BeCu2GeSeS3 (Cm)

BeCu2GeSeS3 was built from BeCu2GeS4 (I-42m; itself a constructed crystal) by replacing 25% of the S by Se in an ordered pattern.

Structure relaxed by r2SCAN in a DFT program. Relaxed separately: the hybrid HSE06 and PBEsol.

Computing times, on virtual CPUs of a shared AMD EPYC server
Method | k-points | One run
r2SCAN | 10×10×10 | 3.2 min on 2 CPUs
PBEsol | 10×10×10 | 4.5 min on 1 CPU
r2SCAN+rVV10 | 10×10×10 | 93 s on 2 CPUs
HSE06 | 10×10×10 | 95 s on 16 CPUs
One run is the wall time to compute the 8-atom cell from scratch, at fixed geometry with those k-points, plus any analysis of its bands, orbitals and charges, which differs between methods.

The formation energy's elemental references include the S8 molecule.

Property | Method and value
Band gap (eV) | r2SCAN gives 0.44, HSE06 gives 1.33, PBEsol gives 0.10
Formation energy (eV/atom) | r2SCAN gives −0.562, HSE06 gives −0.573, PBEsol gives −0.485
Volume per atom (Å³) | r2SCAN gives 17.88, HSE06 gives 18.07, PBEsol gives 17.55
Bulk modulus (GPa) | PBEsol gives 86
Harmonic-mean electron mass (m_e) | r2SCAN gives 0.357, HSE06 gives 0.353
Harmonic-mean hole mass (m_e) | r2SCAN gives 0.40, HSE06 gives 0.46

In r2SCAN the gap is indirect; the valence edge is mainly Cu d and S p.

At 0 K, r2SCAN finds no imaginary vibration at the zone centre. Its r2SCAN energy of mixing from BeCu2GeS4 and BeCu2GeSe4 in the I-42m structure is +5 meV/atom.

The crystal is monoclinic (Cm). Its primitive cell in extended XYZ format, in Å:
8
Lattice="-2.5854 2.5854 5.4009 2.5911 -2.5911 5.4064 2.5544 2.5601 -5.4036" pbc="T T T"
Be 2.549 -2.549 5.349
Se -1.355 1.355 6.735
S 1.33 1.322 4.089
S 1.359 -1.359 6.654
S 1.233 1.23 -1.315
Cu 2.669 0.062 2.764
Cu -0.093 2.476 2.762
Ge 0.029 -0.029 5.385

Be has 3 S at 2.13 to 2.15 and 1 Se at 2.27 Å; Cu has 3 S at 2.26 to 2.27 and 1 Se at 2.41 Å; Ge has 3 S at 2.27 to 2.28 and 1 Se at 2.38 Å.